Relaxed structures from a DFT study of these cases:
- an O vacancy with added 2 H near the interface of amorphous Al2O3 on amorphous InGa3Zn2O8
- an O vacancy near the interface of amorphous Al2O3 on amorphous InGa3Zn2O8

They can include metastable forms and reference structures, such as a clean host or a free molecule. Learned potentials proposed many of the starting structures, and made any amorphous part.

A periodic cell (Al52Ga30H2In10O157Zn20), relaxed in r2SCAN:
271
Lattice="11 0 0 0 11 0 0 0 25.3497" pbc="T T T"
Ga 8.375 3.928 0.23
O 7.896 9.41 0.174
O 0.275 9.899 0.255
In 2.453 3.894 0.538
O 5.525 7.165 0.619
Zn 3.596 0.655 0.724
Zn 7.662 0.401 0.787
Ga 9.584 9.094 0.944
Ga 5.493 5.204 1.008
Ga 3.428 7.347 1.019
O 8.979 5.469 1.126
O 5.745 3.179 1.225
O 3.645 5.468 1.179
O 1.513 7.737 1.189
In 0.014 6.178 1.304
O 8.947 2.798 1.571
O 2.972 2.244 1.695
O 3.304 10.022 1.677
O 0.344 0.941 1.784
Zn 10.882 2.812 1.75
Zn 1.429 9.742 1.918
O 8.993 10.562 2.115
O 6.268 0.34 2.153
O 0.842 4.392 2.276
O 9.856 7.797 2.316
Ga 6.013 2.074 2.638
Zn 8.287 6.406 2.744
O 6.002 5.517 2.799
O 3.938 7.786 2.792
O 7.213 8.024 2.918
Ga 10.263 0.342 3.24
Zn 8.712 3.646 3.286
Ga 5.631 7.289 3.385
Ga 3.851 9.795 3.422
Ga 2.825 1.977 3.489
In 7.286 10.013 3.477
O 0.384 9.801 3.608
O 0.928 6.664 3.75
O 7.287 2.448 3.907
O 4.638 2.516 3.88
Zn 4.791 4.562 3.941
Ga 10.71 8.037 3.96
O 2.86 0.277 4.077
Ga 1.28 4.762 4.063
O 10.001 1.934 4.226
O 8.722 5.256 4.259
Zn 2.756 7.103 4.314
O 5.423 9.705 4.367
O 1.752 2.921 4.588
O 3.101 5.206 4.657
O 8.756 10.706 4.85
O 2.97 8.857 5.038
Zn 1.63 10.295 5.143
Ga 8.308 1.539 5.198
O 5.243 7.193 5.196
Ga 5.47 2.422 5.593
O 5.909 4.229 5.619
O 10.067 7.986 5.644
O 0.521 4.712 5.798
Zn 10.696 2.918 5.873
O 6.65 1.084 6.041
Ga 4.645 8.823 5.981
In 7.837 5.006 6.185
Zn 4.842 5.825 6.434
O 8.735 2.887 6.479
In 2.435 3.878 6.56
Zn 10.777 6.324 6.623
O 4.015 2.4 6.739
In 9.162 9.585 6.679
O 0.619 10.285 6.729
O 4.562 10.426 6.987
O 7.121 9.139 7.172
O 0.945 2.471 7.429
Ga 6.352 10.795 7.381
O 9.207 5.749 7.493
O 1.348 7.044 7.526
Zn 1.578 0.641 7.69
O 6.37 5.96 7.657
O 3.67 5.078 7.76
O 4.266 8.021 7.769
Ga 0.891 8.75 7.828
O 8.839 0.266 8.04
Ga 4.446 1.898 8.452
In 8.046 2.238 8.471
O 10.139 8.92 8.527
O 6.139 1.164 8.674
Zn 2.951 6.714 8.677
Ga 3.9 9.759 8.671
In 6.242 7.801 8.754
O 3.15 0.702 8.893
Ga 5.511 4.805 8.976
O 2.097 9.417 8.999
Ga 0.391 2.718 9.216
O 7.175 3.993 9.229
Zn 8.826 5.131 9.253
O 9.674 3.224 9.518
O 5.526 9.68 9.625
O 0.258 0.86 9.733
O 4.543 3.268 9.673
Ga 9.605 10.892 9.739
O 1.668 3.943 9.783
Ga 9.543 7.896 9.937
O 4.93 6.296 9.951
O 7.824 7.285 10.008
O 10.168 6.237 10.347
Zn 1.898 10.995 10.338
Zn 6.329 0.226 10.546
O 8.225 0.972 10.557
O 2.332 6.919 10.709
Ga 3.118 3.337 10.808
O 9.79 9.456 11.028
In 0.864 5.423 11.114
O 3.027 9.857 11.38
O 2.478 1.769 11.548
In 9.13 2.594 11.599
Zn 7.776 6.27 11.713
Ga 4.34 6.413 11.699
O 0.025 3.513 11.933
Ga 2.232 8.351 11.931
O 3.516 4.682 12.039
O 5.352 1.046 12.05
O 8.252 4.467 12.198
O 6.027 6.879 12.428
Zn 3.668 0.264 12.51
Ga 1.07 1.605 12.779
Ga 9.84 9.063 12.842
O 10.288 1.14 12.853
O 3.492 7.495 13.041
O 0.661 8.349 13.02
O 8.509 7.762 13.055
O 0.684 5.645 13.266
Ga 6.194 1.894 13.389
O 1.949 0.122 13.525
Ga 6.726 8.22 13.5
Al 0.072 4.064 13.611
O 8.035 2.139 13.677
O 5.993 3.696 13.729
Zn 4.119 4.174 13.745
O 6.59 10.007 13.783
Al 7.852 4.062 13.859
O 1.29 2.887 14.087
Al 0.766 7.055 14.251
O 9.735 10.027 14.419
Ga 9.47 0.958 14.568
O 9.613 4.078 14.6
Al 3.751 7.507 14.835
O 7.524 5.537 14.899
O 5.543 1.369 15.118
O 4.219 5.712 15.06
O 5.818 7.595 15.129
O 3.371 9.312 15.118
Al 2.011 10.489 15.126
O 2.108 6.797 15.321
O 10.409 7.299 15.324
Al 6.51 10.86 15.285
O 3.316 3.435 15.519
Al 5.885 5.785 15.654
Al 8.862 6.492 15.66
Al 1.511 2.508 15.834
O 8.107 0.362 15.91
O 10.605 1.901 15.92
Al 2.595 5.133 15.905
Al 9.988 9.009 15.889
O 2.346 0.946 16.064
Al 4.841 2.711 16.143
O 8.334 8.189 16.109
O 0.705 9.672 16.079
O 0.907 4.282 16.213
Al 9.966 3.594 16.359
O 5.866 4.13 16.525
O 5.784 9.836 16.508
Al 6.645 8.242 16.691
Al 4.114 9.402 16.727
O 8.223 2.908 16.872
O 9.15 5.225 16.928
O 4.131 7.693 17.043
Al 7.463 4.468 17.244
O 6.767 6.346 17.253
Al 8.078 1.257 17.433
O 4.399 1.973 17.652
O 2.728 5.338 17.658
O 2.978 10.201 17.706
O 1.649 2.511 17.832
Al 1.224 9.63 17.794
Al 2.793 1.039 17.916
O 10.423 3.474 18.225
Al 1.282 4.336 18.219
Al 2.974 7.013 18.162
O 10.237 9.103 18.152
O 6.644 0.701 18.321
O 1.474 7.963 18.311
O 6.921 8.613 18.432
O 9.447 0.853 18.487
Al 0.034 1.805 18.546
O 0.955 0.18 18.632
O 0.247 5.755 18.715
H 7.797 4.537 18.888
Al 9.612 5.013 18.911
Al 7.301 6.968 18.913
Al 10.765 7.452 18.86
O 9.014 6.774 19.071
Al 5.232 1.642 19.192
Al 6.473 10.15 19.353
Al 9.544 10.3 19.351
O 3.495 0.98 19.673
O 4.863 9.383 19.724
O 3.625 6.815 19.782
O 1.946 4.222 20.026
O 6.103 6.314 20.028
O 6.055 3.041 20.126
O 8.038 10.093 20.228
O 0.527 1.887 20.285
Al 1.062 0.149 20.503
O 5.807 0.553 20.598
O 2.214 9.748 20.611
O 9.75 4.65 20.672
Al 2.934 5.516 20.733
O 10.967 7.612 20.683
Al 5.019 7.819 20.666
Al 3.89 10.531 20.678
Al 5.96 4.723 20.788
O 10.515 10.312 20.801
H 10.247 8.114 21.098
Al 1.39 3.035 21.233
Al 6.61 1.883 21.494
O 4.283 4.61 21.452
Al 0.036 5.731 21.539
Al 1.915 8.248 21.634
O 6.43 8.436 21.583
O 1.743 6.386 21.694
O 3.718 8.19 21.931
Al 7.684 9.543 21.894
O 8.285 2.338 21.984
O 7.189 4.876 22.092
Al 8.85 4.173 22.16
O 1.103 0.385 22.292
O 2.723 2.439 22.284
O 0.534 4.064 22.375
O 4.01 10.94 22.478
Al 10.705 10.213 22.642
O 9.787 6.075 22.719
O 9.204 9.001 22.661
O 7.155 0.063 22.84
O 5.649 2.531 22.832
Al 4.114 3.408 22.763
O 0.901 8.836 23.034
Al 2.567 0.813 23.081
O 5.06 6.331 23.32
Al 8.472 1.314 23.464
Al 6.639 5.779 23.538
Al 4.318 7.862 23.541
Al 9.29 7.463 23.613
Al 5.446 10.798 23.566
O 9.987 0.46 23.851
O 9.315 3.793 23.91
Al 0.086 3.961 24.077
O 7.631 7.122 24.11
O 5.472 9.128 24.134
O 4.052 3.501 24.494
O 2.937 7.974 24.611
O 2.149 0.54 24.722
O 7.544 1.912 24.841
Al 5.728 2.611 24.809
Al 1.122 8.382 24.809
O 5.113 0.894 24.876
O 6.679 4.569 24.864
O 0.955 5.172 24.985
O 10.354 7.698 24.987
O 0.517 2.574 25.073
Al 6.655 8.236 25.144
Al 0.451 0.749 25.282

A periodic cell (Al52Ga30H2In10O157Zn20), relaxed in r2SCAN:
271
Lattice="11 0 0 0 11 0 0 0 25.3497" pbc="T T T"
Ga 8.392 3.945 0.224
O 7.917 9.405 0.153
O 0.296 9.905 0.256
In 2.463 3.889 0.536
O 5.526 7.168 0.533
Zn 3.607 0.65 0.731
Zn 7.687 0.406 0.792
Ga 9.602 9.093 0.941
Ga 5.508 5.203 0.985
Ga 3.444 7.349 1.018
O 8.998 5.482 1.11
O 5.769 3.176 1.207
O 3.662 5.47 1.151
O 1.537 7.741 1.181
In 0.038 6.181 1.314
O 8.943 2.801 1.558
O 2.994 2.243 1.691
O 3.321 10.008 1.667
O 0.359 0.94 1.798
Zn 10.88 2.809 1.767
Zn 1.443 9.745 1.928
O 6.28 0.339 2.144
O 9.009 10.561 2.106
O 0.86 4.383 2.273
O 9.871 7.799 2.312
Ga 6.023 2.073 2.63
Zn 8.302 6.407 2.738
O 6.01 5.525 2.773
O 3.963 7.777 2.783
O 7.219 8.025 2.884
Ga 10.27 0.335 3.253
Zn 8.718 3.641 3.288
Ga 5.652 7.29 3.396
Ga 3.867 9.789 3.417
Ga 2.838 1.975 3.487
In 7.298 10.01 3.47
O 0.395 9.796 3.612
O 0.936 6.66 3.73
O 7.293 2.443 3.902
O 4.649 2.517 3.871
Zn 4.806 4.565 3.927
Ga 10.719 8.032 3.963
O 2.869 0.27 4.062
Ga 1.293 4.757 4.061
O 10.005 1.942 4.218
O 8.719 5.256 4.254
Zn 2.764 7.1 4.304
O 5.438 9.691 4.361
O 1.765 2.917 4.587
O 3.114 5.206 4.644
O 8.773 10.706 4.84
O 2.984 8.853 5.025
Zn 1.648 10.296 5.147
Ga 8.313 1.536 5.197
O 5.261 7.188 5.2
Ga 5.479 2.423 5.588
O 5.916 4.232 5.606
O 10.06 7.972 5.638
O 0.528 4.71 5.791
Zn 10.691 2.924 5.878
O 6.654 1.079 6.036
Ga 4.655 8.818 5.983
In 7.837 5.01 6.188
Zn 4.838 5.818 6.43
O 8.735 2.883 6.478
In 2.437 3.866 6.559
Zn 10.778 6.316 6.629
O 4.026 2.401 6.734
In 9.161 9.577 6.676
O 0.613 10.275 6.717
O 4.562 10.427 6.979
O 7.117 9.137 7.168
O 0.942 2.471 7.43
Ga 6.351 10.794 7.381
O 9.215 5.727 7.498
O 1.359 7.039 7.507
Zn 1.545 0.629 7.713
O 6.363 5.962 7.655
O 3.668 5.073 7.755
O 4.262 8.021 7.766
Ga 0.889 8.739 7.819
O 8.838 0.26 8.041
Ga 4.444 1.896 8.449
In 8.044 2.237 8.472
O 10.136 8.893 8.508
O 6.138 1.163 8.672
Zn 2.946 6.706 8.685
Ga 3.893 9.762 8.663
In 6.233 7.8 8.758
O 3.146 0.703 8.889
Ga 5.499 4.804 8.972
O 2.087 9.431 8.983
Ga 0.384 2.728 9.216
O 7.163 3.99 9.212
Zn 8.805 5.139 9.268
O 9.666 3.223 9.522
O 5.52 9.684 9.619
O 0.259 0.862 9.715
O 4.533 3.266 9.67
Ga 9.601 10.9 9.741
O 1.657 3.948 9.79
O 4.902 6.296 9.942
Ga 9.538 7.892 9.932
O 7.822 7.267 9.994
Zn 1.898 0.003 10.343
O 10.158 6.236 10.358
Zn 6.32 0.23 10.55
O 8.221 0.974 10.556
O 2.29 6.92 10.695
Ga 3.109 3.338 10.807
O 9.803 9.461 11.008
In 0.847 5.419 11.138
O 3.007 9.845 11.377
O 2.471 1.768 11.548
In 9.127 2.593 11.606
Zn 7.781 6.285 11.741
Ga 4.346 6.411 11.703
O 0.014 3.525 11.948
Ga 2.204 8.34 11.928
O 3.511 4.682 12.035
O 5.347 1.032 12.061
O 8.236 4.456 12.181
O 6.021 6.899 12.413
Zn 3.668 0.243 12.512
Ga 1.072 1.601 12.788
Ga 9.83 9.079 12.829
O 10.29 1.141 12.85
O 3.478 7.493 13.019
O 8.479 7.811 13.012
O 0.64 8.345 13.03
O 0.675 5.644 13.291
Ga 6.196 1.841 13.427
O 1.952 0.115 13.525
Ga 6.703 8.236 13.525
Al 0.055 4.065 13.636
O 8.035 2.126 13.671
O 5.982 3.655 13.735
Zn 4.111 4.146 13.739
O 6.576 10.027 13.816
Al 7.843 4.06 13.851
O 1.274 2.88 14.095
Al 0.733 7.056 14.281
O 9.712 10.047 14.402
Ga 9.459 0.977 14.572
O 9.591 4.054 14.612
O 7.531 5.575 14.8
Al 3.765 7.503 14.804
O 4.202 5.699 15.034
O 5.759 7.612 15.102
O 3.367 9.304 15.127
Al 2.001 10.479 15.126
O 5.542 1.332 15.153
O 2.106 6.812 15.328
O 10.346 7.3 15.321
Al 6.518 10.817 15.353
O 3.303 3.422 15.516
Al 5.892 5.773 15.593
Al 8.769 6.528 15.729
Al 1.485 2.514 15.843
O 8.112 0.388 15.933
O 10.579 1.921 15.946
Al 2.593 5.131 15.893
Al 9.947 9.017 15.859
O 2.309 0.94 16.068
Al 4.84 2.708 16.139
O 8.295 8.243 16.133
O 0.677 9.668 16.068
O 0.894 4.297 16.205
Al 9.919 3.624 16.382
O 5.861 4.114 16.504
O 5.806 9.788 16.589
Al 4.121 9.385 16.728
Al 6.626 8.127 16.825
O 8.198 2.979 16.916
O 9.133 5.275 16.979
O 6.761 6.322 17.108
O 4.16 7.692 17.097
Al 7.403 4.565 17.32
Al 8.08 1.317 17.433
O 4.373 1.974 17.647
O 2.707 5.33 17.654
O 2.981 10.198 17.703
O 1.64 2.521 17.83
Al 1.214 9.633 17.777
Al 2.777 1.038 17.903
Al 2.952 7.003 18.138
O 10.427 3.508 18.237
Al 1.238 4.355 18.203
O 10.245 9.117 18.194
O 6.64 0.743 18.312
O 1.475 7.971 18.289
O 9.449 0.897 18.488
Al 0.034 1.831 18.538
O 6.971 8.62 18.522
O 0.951 0.182 18.626
O 0.216 5.787 18.723
Al 9.574 5.052 18.942
Al 10.788 7.486 18.904
H 7.82 4.541 18.953
Al 5.213 1.655 19.175
O 9.032 6.838 19.296
Al 6.488 10.202 19.319
Al 9.58 10.353 19.344
O 3.485 0.977 19.673
Al 7.429 7.375 19.683
O 3.554 6.815 19.783
O 4.915 9.376 19.802
O 1.905 4.23 20.032
O 6.035 6.282 19.974
O 6.054 3.033 20.107
O 8.062 10.191 20.221
O 0.531 1.88 20.28
Al 1.089 0.15 20.491
O 5.798 0.559 20.586
Al 4.952 7.747 20.599
O 2.241 9.745 20.619
O 9.797 4.615 20.69
Al 5.961 4.711 20.749
Al 2.926 5.487 20.736
O 0.121 7.673 20.706
Al 3.899 10.541 20.683
O 10.535 10.325 20.809
H 10.408 8.173 21.135
Al 1.397 3.014 21.233
O 6.798 8.203 21.25
O 4.287 4.581 21.425
Al 6.613 1.889 21.463
Al 0.092 5.678 21.563
Al 1.923 8.227 21.617
O 1.789 6.35 21.759
O 3.772 8.178 21.922
Al 7.77 9.553 21.858
O 8.291 2.306 21.97
O 7.221 4.863 22.04
Al 8.864 4.117 22.134
O 1.131 0.398 22.284
O 2.747 2.43 22.272
O 0.561 4.029 22.4
O 4.026 10.937 22.481
Al 10.75 10.229 22.646
O 9.847 6.1 22.704
O 9.254 9.008 22.656
O 7.165 0.011 22.812
O 5.666 2.513 22.821
Al 4.132 3.398 22.751
O 0.943 8.85 23.04
Al 2.587 0.817 23.085
O 5.123 6.326 23.22
Al 8.48 1.281 23.45
Al 6.688 5.758 23.501
Al 4.338 7.815 23.541
Al 9.34 7.466 23.604
Al 5.461 10.796 23.554
O 10.004 0.457 23.842
O 9.319 3.802 23.893
O 5.561 9.084 23.984
Al 0.09 3.955 24.091
O 7.669 7.115 24.062
O 4.072 3.491 24.483
O 2.969 7.976 24.605
O 2.163 0.551 24.725
O 7.549 1.883 24.816
Al 5.744 2.593 24.8
O 6.699 4.568 24.84
Al 1.147 8.391 24.809
O 5.125 0.871 24.874
O 0.965 5.168 24.99
O 10.381 7.706 24.989
O 0.513 2.571 25.087
Al 6.696 8.225 25.098
Al 0.469 0.752 25.298

A periodic cell (Al52Ga30H2In10O157Zn20, charge +4), relaxed in r2SCAN:
271
Lattice="11 0 0 0 11 0 0 0 25.3497" pbc="T T T"
O 5.39 6.981 0.141
O 7.847 9.374 0.181
Ga 8.267 4.045 0.299
O 0.248 9.896 0.333
In 2.442 3.836 0.472
Zn 7.542 0.32 0.666
Zn 3.613 0.649 0.738
Ga 5.431 5.182 0.932
Ga 9.542 9.101 0.968
O 8.852 5.599 1.09
Ga 3.219 7.223 1.106
O 5.837 3.229 1.167
O 3.584 5.386 1.233
In 10.913 6.186 1.326
O 1.399 7.737 1.285
O 8.932 2.915 1.581
O 2.998 2.256 1.688
O 3.254 10.057 1.723
O 0.314 0.991 1.815
Zn 10.861 2.849 1.782
Zn 1.396 9.747 1.971
O 6.221 0.378 2.125
O 8.942 10.59 2.097
O 0.737 4.453 2.326
O 9.778 7.817 2.367
Ga 6.009 2.114 2.604
O 5.948 5.593 2.71
O 7.071 8.076 2.709
Zn 8.189 6.463 2.764
O 3.891 7.762 2.754
Ga 10.207 0.362 3.233
Zn 8.664 3.699 3.316
Ga 5.571 7.343 3.403
Ga 3.819 9.851 3.449
In 7.244 10.033 3.41
Ga 2.815 2.013 3.482
O 0.329 9.837 3.635
O 4.629 2.576 3.836
O 7.256 2.474 3.9
Zn 4.753 4.623 3.88
O 0.877 6.704 3.853
Ga 10.657 8.074 3.99
O 2.855 0.333 4.127
Ga 1.239 4.798 4.088
O 9.959 1.935 4.247
O 8.637 5.314 4.271
Zn 2.711 7.133 4.347
O 5.41 9.666 4.339
O 1.734 2.954 4.574
O 3.077 5.236 4.659
O 8.675 10.713 4.831
O 2.946 8.899 5.014
Zn 1.597 10.345 5.149
Ga 8.262 1.55 5.192
O 5.217 7.208 5.206
Ga 5.456 2.476 5.548
O 5.878 4.286 5.574
O 9.954 8.004 5.648
O 0.479 4.7 5.823
Zn 10.648 2.918 5.89
O 6.6 1.119 6.027
Ga 4.603 8.832 5.992
In 7.769 5.037 6.206
Zn 4.762 5.829 6.423
O 8.689 2.897 6.479
In 2.396 3.857 6.547
Zn 10.712 6.332 6.593
O 4.025 2.455 6.72
In 9.101 9.619 6.669
O 0.502 10.302 6.673
O 4.501 10.45 6.958
O 7.066 9.18 7.162
O 0.92 2.44 7.421
O 1.287 7.092 7.438
Ga 6.279 10.825 7.354
O 9.152 5.767 7.491
O 3.578 5.104 7.741
O 6.288 5.993 7.657
Zn 1.496 0.575 7.754
O 4.191 8.049 7.78
Ga 0.805 8.771 7.781
O 8.833 0.289 8.025
Ga 4.429 1.941 8.433
In 8.021 2.232 8.472
O 10.076 8.954 8.537
O 6.116 1.19 8.653
Zn 2.841 6.72 8.658
Ga 3.838 9.807 8.656
In 6.17 7.835 8.754
O 3.134 0.768 8.893
O 2.001 9.583 8.862
Ga 5.466 4.837 8.976
Ga 0.356 2.724 9.194
O 7.131 4.003 9.156
Zn 8.78 5.112 9.241
O 9.642 3.224 9.51
O 4.499 3.312 9.65
O 5.474 9.721 9.584
O 0.226 0.874 9.713
Ga 9.593 10.877 9.72
O 1.603 3.956 9.779
Ga 9.471 7.928 9.942
O 4.868 6.318 9.962
O 7.734 7.398 10.036
Zn 1.89 0.084 10.358
O 10.001 6.237 10.396
Zn 6.31 0.227 10.518
O 8.218 0.971 10.529
O 2.02 6.97 10.53
Ga 3.069 3.364 10.788
O 9.767 9.473 11.041
In 0.737 5.416 11.114
O 2.97 9.833 11.29
O 2.46 1.786 11.547
In 9.146 2.549 11.612
Zn 7.897 6.291 11.71
Ga 4.495 6.333 11.75
Ga 2.167 8.307 11.801
O 0 3.507 11.95
O 5.341 0.994 12.021
O 3.502 4.694 12.016
O 8.311 4.463 12.18
Zn 3.682 0.18 12.478
O 6.127 6.782 12.498
Ga 1.098 1.578 12.823
O 10.311 1.105 12.878
O 3.504 7.495 12.861
Ga 9.854 9.085 12.872
O 0.657 8.349 12.993
O 8.555 7.745 13.09
O 0.638 5.647 13.268
Ga 6.188 1.85 13.357
O 2 0.091 13.52
Ga 6.773 8.204 13.537
O 8.037 2.133 13.632
O 5.978 3.674 13.572
Al 0.042 4.06 13.634
Zn 4.074 4.08 13.715
Al 7.833 4.023 13.8
O 6.643 9.993 13.756
O 1.248 2.872 14.11
Al 0.74 7.069 14.244
O 9.75 10.011 14.48
Ga 9.498 0.95 14.597
Al 3.734 7.514 14.636
O 9.598 4.059 14.666
O 4.141 5.71 14.926
O 7.538 5.416 15.002
O 5.521 1.302 15.058
O 5.76 7.563 15.074
O 3.403 9.264 15.104
Al 2.035 10.464 15.134
O 2.124 6.858 15.273
O 10.403 7.295 15.349
Al 6.542 10.809 15.284
O 3.283 3.429 15.491
Al 5.773 5.774 15.54
Al 8.86 6.531 15.712
O 8.112 0.452 15.875
Al 1.552 2.531 15.853
Al 2.599 5.192 15.899
O 10.595 1.927 16.009
Al 10.009 8.986 15.963
O 2.338 0.938 16.061
Al 4.783 2.622 16.08
O 0.753 9.636 16.102
O 0.938 4.328 16.22
O 8.286 8.154 16.197
O 5.805 4.037 16.291
Al 10.038 3.641 16.421
O 5.853 9.77 16.501
Al 4.176 9.374 16.694
Al 7.41 4.537 16.815
Al 6.542 8.082 16.851
O 9.101 5.268 17.038
O 8.16 2.986 17.136
O 6.588 6.197 17.155
O 4.381 7.744 17.262
Al 8.099 1.254 17.436
O 4.395 1.938 17.617
O 2.844 5.388 17.662
O 3.074 10.207 17.694
O 1.704 2.55 17.831
Al 1.318 9.625 17.814
Al 2.803 1.023 17.922
O 6.644 0.641 18.241
O 10.482 3.536 18.241
Al 1.38 4.381 18.226
O 10.368 9.102 18.206
Al 3.176 7.027 18.296
O 1.69 8.003 18.403
O 9.471 0.841 18.487
Al 0.064 1.828 18.503
O 6.9 8.584 18.541
O 1.032 0.211 18.616
O 0.362 5.843 18.578
H 6.252 5.953 18.625
Al 9.775 5.169 18.854
Al 10.991 7.521 19.033
Al 5.261 1.595 19.122
H 7.063 3.131 19.169
O 9.164 6.893 19.217
Al 6.491 10.191 19.37
Al 9.589 10.29 19.359
O 6.208 3.224 19.617
O 6.503 5.95 19.621
O 3.587 0.941 19.678
Al 7.59 7.436 19.68
O 3.871 6.751 19.96
O 1.958 4.286 20.07
O 5.027 9.41 20.157
O 8.064 10.046 20.235
O 0.535 1.908 20.252
Al 1.027 0.17 20.509
O 5.998 0.765 20.523
O 9.784 4.732 20.582
O 2.163 9.763 20.632
Al 6.077 4.638 20.734
O 0.301 7.525 20.777
O 10.497 10.342 20.831
Al 3.783 10.505 20.75
Al 3.039 5.463 20.862
Al 4.962 7.813 21.08
Al 1.341 3.064 21.226
O 6.89 7.991 21.265
O 4.427 4.415 21.356
Al 0.144 5.848 21.551
Al 1.799 8.219 21.68
Al 6.857 1.452 21.854
Al 7.748 9.457 21.894
O 7.28 4.868 22.017
O 1.924 6.242 21.962
O 8.426 2.305 22.054
Al 9.01 4.271 22.118
O 3.598 8.347 22.135
O 1.059 0.429 22.299
O 2.669 2.48 22.302
O 0.37 4.006 22.362
O 3.972 0.047 22.486
Al 4.182 3.261 22.696
O 5.194 6.58 22.699
Al 10.692 10.235 22.669
O 6.936 10.846 22.723
O 5.744 2.457 22.797
O 9.812 5.998 22.759
O 9.209 9.064 22.774
Al 2.501 0.849 23.101
O 0.872 8.876 23.124
Al 6.631 5.83 23.397
Al 9.33 7.465 23.587
Al 5.341 10.746 23.59
Al 8.94 1.875 23.719
Al 4.252 7.76 23.702
O 10.095 0.568 23.982
O 9.337 3.682 23.982
O 7.635 7.142 24.002
Al 0.123 4.011 24.102
O 5.438 9.073 24.094
O 4.115 3.52 24.423
O 6.648 4.594 24.719
O 2.844 7.841 24.713
O 2.153 0.541 24.753
O 7.564 1.886 24.814
Al 5.785 2.6 24.756
O 5.141 0.883 24.896
Al 1.059 8.384 24.863
O 0.947 5.219 25.021
O 10.313 7.687 25.023
O 0.586 2.623 25.099
Al 6.652 8.188 25.087
Al 0.467 0.749 25.333
